Relaxed structures from a DFT study of a Ga dangling bond (backed by two As and one O) near the interface of Al2O3 on cation-terminated In0.5Ga0.5As(001)

They can include metastable forms and reference structures, such as a clean host or a free molecule. Learned potentials proposed many of the starting structures, and made any amorphous part.

A reaction's end (Al58As48FGa28H2In28O98, net moment 1 μB), relaxed in r2SCAN:
263
Lattice="11.849 0 0 0 11.7451 0 0.4268 0.5867 31.418" pbc="T T T"
Ga 9.138 3.099 0.092
O 7.888 10.599 0.111
In 0.271 11.682 0.166
In 11.401 6.606 0.293
In 6.14 0.101 0.408
Ga 2.915 9.157 0.868
Ga 8.893 9.223 0.877
H 3.548 4.056 1.328
As 7.64 1.84 1.66
As 10.227 4.723 1.676
As 4.579 5.101 1.753
As 7.441 7.491 1.797
As 1.524 1.556 1.896
As 1.529 7.477 1.858
As 4.439 10.653 1.976
As 10.444 10.702 1.979
In 6.005 3.368 3.131
In 11.868 3.287 3.164
Ga 8.974 0.408 3.264
Ga 8.862 6.139 3.258
In 6.008 9.041 3.338
Ga 3.054 0.346 3.397
Ga 3.019 6.151 3.363
In 0.1 9.115 3.372
As 4.466 1.864 4.699
As 10.303 1.868 4.742
As 1.635 4.656 4.735
As 10.289 7.603 4.72
As 7.621 10.605 4.702
As 7.574 4.686 4.768
As 4.332 7.679 4.802
As 1.703 10.587 4.817
In 6.015 0.324 6.17
In 11.896 0.346 6.182
Ga 3.044 3.24 6.194
Ga 8.947 3.262 6.241
In 5.977 6.186 6.202
In 11.906 6.166 6.196
Ga 8.958 9.118 6.171
Ga 3.035 9.142 6.293
As 10.319 10.584 7.641
As 1.679 1.78 7.661
As 7.594 1.773 7.685
As 4.391 4.707 7.666
As 10.322 4.713 7.693
As 1.652 7.64 7.682
As 7.59 7.666 7.654
As 4.427 10.619 7.687
Ga 3.04 0.32 9.131
Ga 8.968 0.295 9.123
In 11.93 3.239 9.143
In 5.999 3.256 9.14
Ga 3.033 6.173 9.117
Ga 8.959 6.198 9.117
In 6.001 9.123 9.145
In 11.897 9.118 9.129
As 10.339 1.749 10.601
As 4.403 1.784 10.598
As 1.664 4.74 10.592
As 7.61 4.739 10.591
As 4.413 7.61 10.588
As 10.329 7.626 10.607
As 1.654 10.592 10.575
As 7.615 10.575 10.601
In 6.048 0.343 12.049
Ga 3.03 3.27 12.02
Ga 8.989 3.266 12.027
Ga 3 9.076 11.982
In 11.928 0.288 12.099
In 6.036 6.189 12.1
In 11.934 6.181 12.107
Ga 8.957 9.079 12.054
As 4.396 10.536 13.365
As 7.634 1.849 13.507
As 1.656 1.854 13.497
As 4.412 4.691 13.507
As 10.312 10.517 13.521
As 10.361 4.671 13.564
As 7.652 7.624 13.598
As 1.667 7.682 13.565
Ga 3.075 0.303 14.747
Ga 8.996 0.332 14.904
Ga 3.054 6.158 14.941
In 5.987 9.177 14.908
In 5.972 3.228 15.017
In 11.937 3.248 15.119
Ga 9.019 6.096 15.074
In 11.809 9.023 15.081
As 1.618 10.731 16.209
As 4.511 1.489 16.325
As 7.473 10.794 16.313
As 4.504 7.593 16.383
As 10.384 1.608 16.507
As 7.653 4.568 16.532
As 1.78 4.74 16.49
As 10.388 7.46 16.689
Ga 2.909 9.083 17.405
Ga 8.775 9.14 17.497
Ga 3.087 2.932 17.608
In 6.427 6.475 17.783
In 0.442 0.5 18.025
Ga 8.898 2.853 18.004
O 1.541 8.025 18.147
In 6.105 0.418 18.274
In 0.505 6.212 18.303
O 7.391 8.192 18.381
O 1.644 2.142 18.566
O 7.889 1.509 18.912
O 4.362 3.346 18.921
H 9.657 3.749 19.018
O 2.831 10.044 19.087
O 8.778 10.183 19.127
O 3.405 6.037 19.497
O 4.354 0.714 19.579
Al 1.38 9.002 19.587
O 5.75 10.265 19.671
O 0.769 4.642 19.752
Al 4.615 4.852 19.764
O 6.102 5.849 19.774
Al 7.246 9.321 19.755
O 11.526 9.345 19.829
O 11.709 11.769 19.961
Al 1.188 2.972 20.052
Al 10.232 10.658 20.124
Al 4.069 10.801 20.136
Al 4.408 2.259 20.55
O 11.836 6.974 20.467
Al 8.066 1.475 20.729
O 11.506 2.512 20.792
O 6.317 2.198 20.872
O 2.305 8.332 20.942
Al 3.146 6.829 20.982
O 9.629 0.499 21.112
O 2.639 2.942 21.068
Al 0.514 5.526 21.239
O 7.243 8.223 21.182
O 4.803 4.028 21.347
Al 6.246 6.725 21.343
Al 11.049 8.355 21.332
O 9.637 9.57 21.425
O 8.612 3.099 21.48
Al 11.469 0.865 21.639
O 3.243 10.621 21.798
Al 10.342 3.294 21.919
Al 6.751 3.688 21.879
O 7.39 11.911 21.882
O 2.178 5.673 21.983
O 4.601 6.943 21.973
O 4.345 1.21 22.144
O 11.017 4.911 22.218
O 6.978 5.436 22.324
O 1.302 0.923 22.377
Al 3.119 4.083 22.415
O 9.942 7.396 22.455
Al 8.536 8.554 22.484
O 0.383 9.059 22.518
Al 2.202 9.254 22.468
Al 6.03 1.085 22.561
Al 9.022 11.468 22.783
Al 2.927 12.112 22.803
O 10.905 11.449 23.051
O 11.063 2.294 23.208
O 6.565 2.689 23.326
Al 10.338 6.034 23.472
O 1.654 3.746 23.588
O 2.925 8.097 23.63
O 4.207 4.752 23.668
O 8.583 9.953 23.669
Al 1.108 2.056 23.783
Al 3.85 6.556 23.781
O 7.641 7.668 23.805
Al 11.852 10.221 23.821
O 8.864 1.151 23.922
Al 7.346 5.963 24.005
O 1.835 10.328 24.072
O 9.012 5.145 24.186
O 2.848 1.289 24.343
O 6.195 12.187 24.324
O 11.813 6.351 24.426
Al 7.354 1.759 24.571
Al 1.244 5.098 24.721
O 5.312 6.778 24.735
Al 10.366 1.624 24.84
Al 8.208 8.909 25.084
Al 2.452 8.978 25.098
O 12.146 1.444 25.223
Al 5.088 4.676 25.219
O 6.858 4.771 25.211
O 11.064 9.534 25.234
O 2.691 5.922 25.255
O 6.384 9.507 25.361
O 9.514 7.528 25.514
Al 8.588 4.102 25.646
O 10.278 3.299 25.718
Al 11.458 7.759 25.688
Al 6.092 11.19 25.785
Al 3.753 1.459 25.865
O 4.677 3.031 25.92
Al 5.429 8.129 25.889
O 7.857 2.491 26.043
O 1.295 8.301 26.21
O 3.772 8.74 26.218
O 9.807 12.202 26.227
O 1.085 4.278 26.294
O 4.594 11.759 26.489
O 8.626 9.655 26.686
Al 10.316 10.47 26.698
Al 0.799 1.029 26.828
O 4.6 5.344 26.909
Al 11.441 3.641 27.02
Al 2.681 5.082 27.022
Al 9.426 6.628 27.028
O 11.189 6.591 27.042
O 2.451 1.473 27.116
O 6.615 7.452 27.066
O 12.132 11.163 27.056
O 6.979 11.989 27.132
O 8.824 4.99 27.184
Al 8.492 1.19 27.287
Al 2.639 8.07 27.599
Al 4.951 3.632 27.7
O 11.659 2.08 27.899
O 1.949 6.418 27.983
Al 7.645 8.797 28.025
Al 5.667 6.3 28.127
O 3.193 3.779 28.195
O 10.845 9.439 28.22
Al 5.462 12.029 28.307
O 4.992 2.028 28.36
O 8.952 2.558 28.44
O 6.388 4.559 28.414
Al 12.13 6.196 28.448
O 8.898 7.426 28.444
O 4.199 7.533 28.404
O 6.064 9.698 28.436
Al 8.14 4.124 28.623
O 11.671 4.496 28.604
Al 0.393 10.4 28.611
Al 3.187 1.931 28.724
O 1.989 9.513 28.688
O 9.254 11.943 28.748
Al 10.498 1.4 29.148
O 3.755 11.884 29.135
Al 5.213 8.535 29.439
Al 10.006 8.447 29.459
O 8.433 9.446 29.523
O 6.229 7.092 29.718
O 11.467 7.186 29.685
O 11.776 11.783 29.689
Al 3.042 10.47 29.769
Al 8.092 11.111 29.774
O 6.56 12.017 29.788
Al 0.517 3.455 29.864
O 1.869 2.216 29.98
O 8.568 4.642 30.264
O 10.885 2.584 30.535
O 4.189 9.365 30.59
F 4.345 3.212 30.851
O 1.323 4.589 30.944
O 10.42 8.789 31.199
O 2.138 10.774 31.25
In 7.169 6.117 31.315
Ga 2.648 3.409 31.413

A reaction's end (Al58As48FGa28H2In28O98, net moment 1 μB), relaxed in r2SCAN:
263
Lattice="11.849 0 0 0 11.7451 0 0.4268 0.5867 31.418" pbc="T T T"
In 0.422 0.091 0.018
Ga 9.145 3.079 0.068
O 7.869 10.585 0.112
In 11.41 6.621 0.312
In 6.109 0.07 0.395
Ga 2.475 3.264 0.38
H 4.799 5.655 0.788
Ga 2.914 9.189 0.871
Ga 8.934 9.269 0.909
As 7.63 1.82 1.614
As 4.108 4.669 1.702
As 10.204 4.726 1.655
As 7.416 7.527 1.761
As 1.537 1.618 1.893
As 1.503 7.531 1.862
As 10.507 10.812 1.883
As 4.41 10.685 2.003
In 5.981 3.313 3.059
Ga 8.98 0.393 3.231
In 11.811 3.257 3.174
Ga 8.826 6.157 3.209
Ga 2.906 6.113 3.317
In 5.977 9.053 3.337
In 11.89 9.185 3.344
Ga 2.997 0.383 3.409
As 4.444 1.879 4.698
As 10.249 1.859 4.748
As 1.569 4.65 4.741
As 7.508 4.7 4.699
As 4.282 7.632 4.735
As 10.255 7.622 4.682
As 7.6 10.62 4.684
As 1.671 10.592 4.815
Ga 8.927 9.123 6.15
In 5.993 0.331 6.162
In 11.864 0.348 6.184
Ga 3.017 3.256 6.188
Ga 8.878 3.27 6.206
In 5.933 6.187 6.175
In 11.859 6.192 6.182
Ga 2.996 9.109 6.251
As 1.652 1.788 7.649
As 7.554 7.665 7.628
As 4.394 10.6 7.648
As 10.286 10.582 7.635
As 7.559 1.782 7.682
As 4.363 4.716 7.663
As 10.271 4.719 7.657
As 1.619 7.64 7.676
Ga 3.014 0.31 9.106
Ga 8.941 0.3 9.115
In 5.967 3.261 9.14
In 11.89 3.25 9.119
Ga 3.003 6.177 9.114
Ga 8.925 6.202 9.1
In 5.972 9.125 9.126
In 11.869 9.123 9.125
As 4.373 1.775 10.584
As 10.316 1.755 10.591
As 1.631 4.739 10.581
As 7.585 4.743 10.585
As 4.388 7.614 10.581
As 10.301 7.625 10.596
As 1.632 10.594 10.567
As 7.587 10.576 10.59
In 6.024 0.345 12.043
Ga 3.001 3.265 12.008
Ga 8.967 3.27 12.024
Ga 2.98 9.08 11.979
Ga 8.933 9.081 12.046
In 11.908 0.295 12.092
In 6.013 6.195 12.097
In 11.908 6.184 12.103
As 4.377 10.538 13.366
As 7.615 1.849 13.502
As 1.636 1.855 13.497
As 4.389 4.688 13.496
As 10.293 10.519 13.513
As 10.341 4.672 13.564
As 7.633 7.627 13.596
As 1.648 7.683 13.56
Ga 3.059 0.306 14.752
Ga 8.981 0.334 14.903
Ga 3.038 6.158 14.938
In 5.973 9.183 14.909
In 5.953 3.231 15.014
In 11.922 3.252 15.122
Ga 9.002 6.098 15.076
In 11.793 9.029 15.078
As 1.604 10.731 16.214
As 4.502 1.488 16.328
As 7.463 10.794 16.32
As 4.493 7.594 16.381
As 10.373 1.608 16.51
As 7.635 4.569 16.533
As 1.771 4.74 16.495
As 10.377 7.462 16.689
Ga 2.902 9.086 17.408
Ga 8.768 9.142 17.506
Ga 3.084 2.933 17.616
In 6.417 6.481 17.789
In 0.434 0.504 18.034
Ga 8.887 2.854 18.007
O 1.538 8.027 18.155
In 6.101 0.419 18.286
In 0.499 6.215 18.309
O 7.386 8.194 18.392
O 1.642 2.141 18.573
O 7.886 1.509 18.922
O 4.362 3.345 18.929
H 9.647 3.753 19.018
O 2.832 10.046 19.093
O 8.778 10.182 19.137
O 3.409 6.037 19.503
O 4.356 0.714 19.593
Al 1.382 9.005 19.595
O 5.751 10.265 19.684
O 0.77 4.64 19.755
Al 4.617 4.85 19.773
O 6.105 5.847 19.781
Al 7.247 9.321 19.769
O 11.527 9.344 19.838
O 11.715 11.767 19.972
Al 1.191 2.971 20.06
Al 10.234 10.658 20.136
Al 4.069 10.801 20.148
O 11.832 6.97 20.473
Al 4.408 2.259 20.564
Al 8.068 1.474 20.741
O 11.511 2.508 20.802
O 6.319 2.198 20.886
O 2.309 8.332 20.948
Al 3.149 6.827 20.989
O 9.633 0.498 21.122
O 2.641 2.943 21.077
Al 0.517 5.523 21.242
O 7.247 8.221 21.197
Al 11.053 8.352 21.341
O 4.805 4.029 21.356
Al 6.248 6.723 21.35
O 9.639 9.565 21.433
O 8.617 3.099 21.49
Al 11.481 0.863 21.654
O 3.249 10.621 21.812
Al 10.347 3.287 21.93
Al 6.755 3.688 21.892
O 7.394 11.913 21.896
O 2.178 5.671 21.986
O 4.603 6.943 21.98
O 4.346 1.212 22.162
O 11.023 4.907 22.226
O 6.98 5.439 22.337
O 1.313 0.923 22.394
Al 3.119 4.085 22.425
O 9.951 7.397 22.472
Al 8.544 8.556 22.498
O 0.389 9.055 22.523
Al 2.208 9.252 22.475
Al 6.032 1.087 22.575
Al 9.029 11.475 22.798
Al 2.935 12.108 22.831
O 10.914 11.443 23.056
O 11.074 2.293 23.22
O 6.568 2.69 23.34
Al 10.345 6.024 23.477
O 1.662 3.746 23.604
O 2.931 8.095 23.637
O 4.212 4.755 23.675
O 8.591 9.956 23.684
Al 1.121 2.054 23.803
Al 3.857 6.557 23.793
O 7.659 7.671 23.826
Al 11.857 10.214 23.827
O 8.878 1.164 23.925
Al 7.342 5.969 24.02
O 1.839 10.321 24.081
O 9.012 5.153 24.198
O 6.207 12.184 24.334
O 2.854 1.281 24.377
O 11.805 6.345 24.453
Al 7.366 1.758 24.579
Al 1.246 5.096 24.737
O 5.331 6.785 24.733
Al 10.38 1.637 24.86
Al 8.22 8.908 25.1
Al 2.452 8.968 25.106
O 12.159 1.45 25.24
Al 5.092 4.662 25.224
O 6.862 4.767 25.222
O 11.062 9.518 25.234
O 2.692 5.929 25.258
O 6.398 9.507 25.391
O 9.505 7.526 25.578
O 10.291 3.32 25.733
Al 8.598 4.104 25.654
Al 11.453 7.747 25.719
Al 6.089 11.194 25.795
Al 3.736 1.463 25.921
O 4.666 3.034 25.93
Al 5.441 8.123 25.901
O 7.87 2.489 26.051
O 1.295 8.295 26.222
O 3.78 8.729 26.223
O 9.801 12.187 26.212
O 1.092 4.287 26.315
O 4.596 11.757 26.51
O 8.643 9.65 26.708
Al 10.34 10.479 26.687
Al 0.827 1.043 26.853
O 4.599 5.353 26.902
Al 2.684 5.085 27.037
O 12.155 11.164 27.037
Al 11.458 3.636 27.058
Al 9.424 6.607 27.076
O 11.186 6.57 27.082
O 6.639 7.447 27.084
O 6.984 11.982 27.139
O 2.468 1.498 27.186
O 8.812 4.978 27.208
Al 8.503 1.172 27.293
Al 2.651 8.071 27.606
Al 4.934 3.637 27.699
O 11.594 2.049 27.852
O 1.962 6.429 27.995
Al 7.637 8.828 28.014
Al 5.662 6.289 28.135
O 3.198 3.814 28.236
O 10.882 9.421 28.185
Al 5.458 12.061 28.312
O 5.005 2.045 28.36
O 6.374 4.555 28.407
O 4.214 7.527 28.415
O 8.925 2.528 28.459
Al 12.154 6.183 28.475
O 8.907 7.376 28.547
O 6.078 9.679 28.466
Al 8.102 4.071 28.609
Al 0.42 10.404 28.593
O 11.748 4.474 28.663
O 2.018 9.52 28.68
O 9.27 11.926 28.743
Al 3.204 1.992 28.88
Al 10.526 1.385 29.155
O 3.795 11.897 29.182
Al 5.222 8.518 29.462
Al 10.078 8.495 29.464
O 8.462 9.439 29.514
O 6.225 7.064 29.74
O 11.496 7.201 29.698
O 11.742 11.736 29.682
Al 3.072 10.471 29.767
Al 8.105 11.113 29.775
O 6.575 12.019 29.778
O 1.706 2.09 29.909
Al 0.614 3.474 29.969
O 8.568 4.616 30.23
O 10.903 2.599 30.549
O 4.199 9.353 30.607
F 4.056 2.9 30.689
In 8.007 6.668 30.761
O 1.432 4.621 31.017
O 10.456 8.834 31.204
O 2.148 10.781 31.233

A reaction's end (Al58As48FGa28H2In28O98, net moment 1 μB), relaxed in r2SCAN:
263
Lattice="11.849 0 0 0 11.7451 0 0.4268 0.5867 31.418" pbc="T T T"
In 0.443 0.115 0.02
Ga 9.125 3.148 0.124
O 7.818 10.709 0.139
H 5.896 1.95 0.215
In 5.943 0.185 0.287
In 11.41 6.684 0.29
Ga 2.564 3.28 0.379
Ga 8.914 9.345 0.82
Ga 2.936 9.197 0.855
As 4.417 4.652 1.454
As 10.291 4.742 1.67
As 7.539 7.466 1.726
As 7.842 1.835 1.823
As 1.588 7.47 1.811
As 1.619 1.603 1.884
As 10.57 10.748 1.883
As 4.472 10.647 1.993
In 5.964 3.233 3.091
Ga 3.12 6.037 3.145
In 11.89 3.228 3.164
Ga 8.901 6.089 3.241
Ga 9.129 0.297 3.318
In 6.022 8.965 3.268
In 0.112 9.091 3.315
Ga 3.043 0.318 3.404
As 1.718 4.632 4.641
As 4.483 1.786 4.728
As 7.545 4.636 4.699
As 4.359 7.563 4.696
As 10.319 7.568 4.685
As 7.659 10.517 4.653
As 10.355 1.835 4.783
As 1.71 10.529 4.8
In 6.062 0.238 6.15
In 0.12 6.124 6.126
In 0.099 0.295 6.209
Ga 3.072 3.217 6.169
Ga 8.934 3.233 6.21
In 5.999 6.142 6.174
Ga 3.055 9.05 6.217
Ga 8.984 9.062 6.156
As 10.35 4.685 7.631
As 7.607 7.622 7.635
As 4.443 10.538 7.637
As 10.333 10.541 7.63
As 7.61 1.726 7.662
As 1.715 1.761 7.654
As 4.413 4.677 7.652
As 1.677 7.593 7.654
Ga 3.073 0.269 9.099
Ga 8.987 0.26 9.115
In 6.014 3.21 9.123
In 11.935 3.209 9.121
Ga 3.052 6.135 9.108
Ga 8.992 6.16 9.087
In 6.017 9.079 9.133
In 11.921 9.075 9.11
As 4.418 1.741 10.582
As 10.353 1.722 10.59
As 1.671 4.709 10.578
As 7.631 4.704 10.562
As 4.425 7.576 10.583
As 10.348 7.591 10.591
As 7.625 10.544 10.588
As 1.673 10.56 10.553
In 6.062 0.313 12.049
Ga 3.039 3.236 12.007
Ga 8.999 3.241 12.021
Ga 8.972 9.05 12.043
Ga 3.015 9.051 11.978
In 11.949 0.26 12.087
In 6.056 6.152 12.088
In 11.948 6.152 12.107
As 4.403 10.515 13.367
As 1.663 1.833 13.494
As 7.641 1.83 13.504
As 4.421 4.664 13.497
As 10.323 10.495 13.509
As 10.366 4.65 13.563
As 7.66 7.601 13.588
As 1.675 7.663 13.562
Ga 3.084 0.287 14.756
Ga 9.003 0.308 14.9
Ga 3.064 6.139 14.941
In 5.998 9.156 14.91
In 5.977 3.21 15.026
In 11.941 3.229 15.124
Ga 9.027 6.083 15.078
In 11.817 9.009 15.085
As 1.619 10.724 16.218
As 4.505 1.484 16.342
As 7.469 10.79 16.314
As 4.507 7.581 16.39
As 10.381 1.59 16.51
As 7.654 4.563 16.538
As 1.778 4.734 16.495
As 10.388 7.456 16.696
Ga 2.915 9.08 17.418
Ga 8.773 9.143 17.507
Ga 3.08 2.932 17.631
In 6.433 6.472 17.803
In 0.442 0.499 18.041
Ga 8.893 2.84 18.011
O 1.538 8.033 18.157
In 6.096 0.419 18.298
In 0.513 6.216 18.32
O 7.391 8.196 18.395
O 1.63 2.15 18.585
O 7.871 1.517 18.931
O 4.351 3.359 18.939
H 9.665 3.73 19.02
O 2.833 10.053 19.095
O 8.77 10.198 19.128
O 3.381 6.048 19.509
O 4.347 0.73 19.605
Al 1.373 9.018 19.594
O 5.748 10.283 19.678
O 0.744 4.648 19.768
Al 4.595 4.866 19.784
O 6.085 5.861 19.791
Al 7.244 9.331 19.767
O 11.521 9.363 19.835
O 11.697 11.788 19.976
Al 1.171 2.98 20.074
Al 10.219 10.674 20.139
Al 4.061 10.817 20.157
O 11.817 6.984 20.473
Al 4.395 2.275 20.58
Al 8.048 1.497 20.753
O 11.492 2.527 20.827
O 6.302 2.224 20.898
Al 3.123 6.84 20.996
O 2.291 8.349 20.952
O 9.611 0.515 21.125
O 2.623 2.958 21.086
O 7.227 8.237 21.196
Al 0.486 5.537 21.255
Al 11.037 8.366 21.341
O 4.782 4.048 21.368
Al 6.227 6.742 21.362
O 9.622 9.566 21.417
O 8.599 3.12 21.502
Al 11.461 0.877 21.66
O 3.228 10.643 21.813
Al 6.738 3.711 21.909
O 7.376 11.944 21.911
Al 10.326 3.306 21.955
O 2.151 5.686 21.992
O 4.579 6.96 21.981
O 4.328 1.231 22.177
O 10.991 4.93 22.242
O 1.288 0.946 22.408
Al 3.093 4.102 22.437
O 6.957 5.461 22.354
O 9.932 7.414 22.475
Al 8.528 8.574 22.498
O 0.368 9.077 22.525
Al 2.187 9.274 22.477
Al 6.014 1.113 22.598
Al 9.007 11.513 22.815
Al 2.91 12.128 22.844
O 10.892 11.462 23.048
O 11.047 2.324 23.253
O 6.551 2.717 23.357
Al 10.311 6.051 23.5
O 1.637 3.767 23.616
O 2.907 8.119 23.639
O 4.186 4.78 23.682
O 8.578 9.982 23.675
Al 1.09 2.074 23.822
Al 3.832 6.581 23.801
O 7.636 7.699 23.825
Al 11.836 10.24 23.829
O 8.858 1.191 23.952
Al 7.304 6.002 24.042
O 1.82 10.349 24.078
O 8.979 5.188 24.236
O 6.189 0.468 24.345
O 2.825 1.303 24.388
O 11.786 6.373 24.453
Al 7.345 1.788 24.607
Al 1.219 5.121 24.746
O 5.31 6.817 24.73
Al 10.348 1.685 24.903
Al 8.198 8.946 25.097
Al 2.43 8.996 25.107
Al 5.06 4.68 25.231
O 6.827 4.799 25.247
O 11.046 9.563 25.245
O 12.128 1.484 25.267
O 2.666 5.955 25.265
O 6.374 9.535 25.372
O 9.495 7.565 25.554
Al 8.559 4.15 25.707
Al 11.428 7.781 25.716
O 10.258 3.37 25.775
Al 6.079 11.217 25.801
Al 3.704 1.488 25.934
O 4.632 3.059 25.935
Al 5.421 8.157 25.903
O 7.846 2.533 26.074
O 1.27 8.326 26.222
O 3.754 8.757 26.226
O 9.769 0.5 26.258
O 1.066 4.316 26.329
O 4.572 11.775 26.508
O 8.612 9.697 26.699
Al 10.305 10.519 26.7
Al 0.791 1.079 26.884
O 4.57 5.374 26.903
Al 2.655 5.115 27.046
Al 11.435 3.677 27.087
O 11.156 6.584 27.067
Al 9.391 6.656 27.062
O 6.604 7.458 27.075
O 12.12 11.201 27.073
O 6.962 12.034 27.129
O 2.436 1.531 27.198
Al 8.463 1.256 27.34
O 8.757 5.035 27.264
Al 2.618 8.101 27.605
Al 4.899 3.667 27.709
O 11.545 2.086 27.876
O 1.929 6.462 27.999
Al 7.64 8.839 28.032
Al 5.627 6.327 28.126
O 3.166 3.848 28.249
O 10.832 9.457 28.208
O 4.979 2.067 28.343
Al 5.416 12.083 28.276
O 4.179 7.549 28.414
O 6.052 9.678 28.398
O 8.839 2.637 28.542
O 6.306 4.611 28.476
Al 12.119 6.22 28.466
O 8.875 7.472 28.474
Al 12.217 10.429 28.623
Al 8.043 4.195 28.721
O 11.743 4.51 28.692
O 1.974 9.541 28.694
O 9.226 12.024 28.786
Al 3.177 2.022 28.9
Al 10.51 1.435 29.206
O 3.753 11.925 29.175
Al 5.201 8.562 29.426
Al 9.994 8.493 29.461
O 8.426 9.502 29.548
O 6.2 7.113 29.745
O 11.435 7.204 29.697
O 11.695 11.761 29.726
O 6.503 11.959 29.73
Al 3.044 10.495 29.759
Al 8.072 11.167 29.79
O 1.64 2.096 29.892
Al 0.612 3.52 30.005
O 8.352 4.725 30.443
O 10.868 2.681 30.576
F 3.971 2.813 30.6
O 4.195 9.391 30.582
O 1.484 4.616 31.063
O 10.438 8.861 31.184
O 2.149 10.793 31.248
In 6.981 6.197 31.406
